Relaxed point defects in Sb2TeSnAl4 (I-4)

Each is one defect in a periodic cell, named by the atoms that it adds and removes. Nearby atoms may have rearranged, and its site needn't be the most stable one. Unless it was free, the lattice is the bulk crystal's, which may come from another functional.

One interstitial H atom (Al24HSb12Sn6Te6, charge +1), loosely relaxed in r2SCAN+rVV10:
49
Lattice="3.1048 -9.3145 -6.142 3.1048 9.3145 -6.142 9.3145 -3.1048 6.142" pbc="T T T"
Te 6.227 -3.109 -9.206
Al 7.803 -4.71 -7.622
Al 4.684 -1.489 -7.611
Al 10.87 -1.491 -7.6
Al 7.818 1.512 -7.609
Al 4.71 4.723 -7.609
Sn 6.208 -6.195 -6.173
Sb 9.342 -3.11 -6.152
Sb 3.135 -9.316 -6.125
Sn 6.248 0.012 -6.141
Sb 3.182 3.148 -6.118
Sb 9.356 3.107 -6.094
Al 7.675 -7.812 -4.735
Al 4.699 -4.646 -4.706
Al 10.946 -4.637 -4.693
Al 7.763 -1.559 -4.699
Al 13.951 -1.574 -4.664
Al 4.753 1.566 -4.668
Al 10.985 1.556 -4.666
Al 7.727 4.655 -4.662
Al 4.725 7.771 -4.658
Te 9.345 -6.295 -3.163
Sb 6.231 -9.319 -3.067
Te 3.139 -6.207 -3.066
Sb 6.221 -3.084 -3.118
Sb 12.44 -3.115 -3.068
Te 3.158 -0.002 -3.053
Te 9.347 0.011 -3.076
Sb 6.245 3.102 -3.065
Te 9.321 6.194 -3.038
Al 7.626 -4.813 -1.699
Al 10.906 -7.843 -1.485
Al 4.696 -1.626 -1.47
Al 10.998 -1.505 -1.512
Al 1.55 1.587 -1.474
Al 7.792 1.618 -1.471
Al 10.923 4.602 -1.447
H 8.93 -4.025 -1.035
Sn 9.354 -9.328 0.003
Sb 12.424 -6.198 -0.038
Sn 3.138 -3.091 0.02
Sb 6.213 0.011 -0.05
Sn 9.35 3.102 0.012
Sn 9.544 -2.869 0.214
Al 10.901 -4.709 1.537
Al 7.697 -1.513 1.503
Al 10.845 1.535 1.473
Sb 9.336 -0.035 3.046
Sb 9.348 -6.216 3.094

One interstitial H atom (Al24HSb12Sn6Te6, charge -1), loosely relaxed in r2SCAN+rVV10:
49
Lattice="3.1048 -9.3145 -6.142 3.1048 9.3145 -6.142 9.3145 -3.1048 6.142" pbc="T T T"
Sb 6.219 -0.012 -12.255
Te 6.137 -3.15 -9.265
Sb 9.304 0 -9.175
Te 6.195 3.122 -9.177
Al 7.719 -4.622 -7.633
Al 4.694 -1.534 -7.645
Al 10.887 -1.542 -7.634
Al 7.769 1.504 -7.572
Al 4.622 4.74 -7.565
Sn 6.238 -6.161 -6.093
Sb 3.118 -3.064 -6.1
Sb 9.294 -3.067 -6.128
Sn 6.18 0.006 -6.118
Sn 12.368 0 -6.096
Sb 9.286 3.12 -6.092
Sn 6.199 6.244 -6.101
Al 10.884 -4.616 -4.669
Al 13.934 -1.554 -4.679
Al 4.681 1.586 -4.672
Al 7.693 -7.753 -4.616
Al 4.696 -4.63 -4.636
Al 7.71 -1.529 -4.645
Al 10.876 1.561 -4.62
Al 7.721 4.708 -4.616
Al 4.664 7.75 -4.589
Sb 12.462 -3.134 -3.101
Sb 6.133 3.18 -3.106
Te 9.304 -6.184 -3.023
Sb 6.199 -3.077 -3.038
Te 3.091 0.033 -3.04
Te 9.277 0.017 -3
Sb 12.391 3.118 -3.031
Al 10.924 -1.672 -1.506
Al 7.659 1.719 -1.493
Al 10.829 4.683 -1.499
Al 10.83 -7.759 -1.361
Al 7.713 -4.594 -1.43
Al 4.659 -1.577 -1.434
Al 1.571 1.604 -1.372
Sn 9.355 -3.149 -0.007
Sb 12.407 -0.04 -0.036
Sb 6.168 0.093 -0.014
Sn 9.26 3.191 -0.036
H 9.299 0.029 0.296
Al 8.248 -1.083 1.125
Al 10.354 1.145 1.147
Al 10.816 -4.671 1.522
Te 6.245 -3.035 3.015
Sb 9.288 0.015 3.289

One interstitial H atom (Al24HSb12Sn6Te6, atomic moments summing to 0.2 μB), loosely relaxed in r2SCAN+rVV10:
49
Lattice="3.1048 -9.3145 -6.142 3.1048 9.3145 -6.142 9.3145 -3.1048 6.142" pbc="T T T"
Te 6.227 -3.108 -9.204
Al 7.786 -4.723 -7.616
Al 4.669 -1.498 -7.617
Al 10.868 -1.493 -7.592
Al 7.821 1.518 -7.611
Al 4.712 4.726 -7.603
Sn 6.242 0.011 -6.157
Sb 3.138 -9.313 -6.123
Sn 6.214 -6.216 -6.143
Sb 9.334 -3.12 -6.142
Sb 3.179 3.138 -6.124
Sb 9.349 3.115 -6.082
Al 7.726 -7.796 -4.707
Al 10.948 -4.654 -4.691
Al 4.724 -4.63 -4.699
Al 7.746 -1.557 -4.701
Al 13.956 -1.566 -4.665
Al 4.75 1.559 -4.667
Al 10.993 1.568 -4.672
Al 7.732 4.66 -4.653
Al 4.734 7.78 -4.655
Sb 6.245 -9.308 -3.059
Te 9.404 -6.315 -3.125
Te 3.146 -6.194 -3.062
Sb 12.44 -3.112 -3.077
Sb 6.18 -3.03 -3.105
Te 9.353 0.004 -3.081
Sb 6.241 3.104 -3.064
Te 3.145 0.007 -3.045
Te 9.322 6.204 -3.026
Al 7.565 -4.829 -1.77
Al 10.936 -7.859 -1.509
Al 4.687 -1.599 -1.475
Al 10.985 -1.528 -1.51
Al 1.556 1.588 -1.486
Al 7.785 1.604 -1.482
Al 10.926 4.602 -1.455
H 8.821 -3.988 -1.061
Sn 9.364 -9.319 -0.002
Sb 12.43 -6.217 -0.033
Sn 3.145 -3.084 0.025
Sb 6.225 0.002 -0.031
Sn 9.347 3.098 -0.004
Sn 9.535 -2.899 0.217
Al 10.908 -4.719 1.526
Al 7.725 -1.52 1.505
Al 10.843 1.534 1.466
Sb 9.357 -0.042 3.05
Sb 9.361 -6.216 3.1
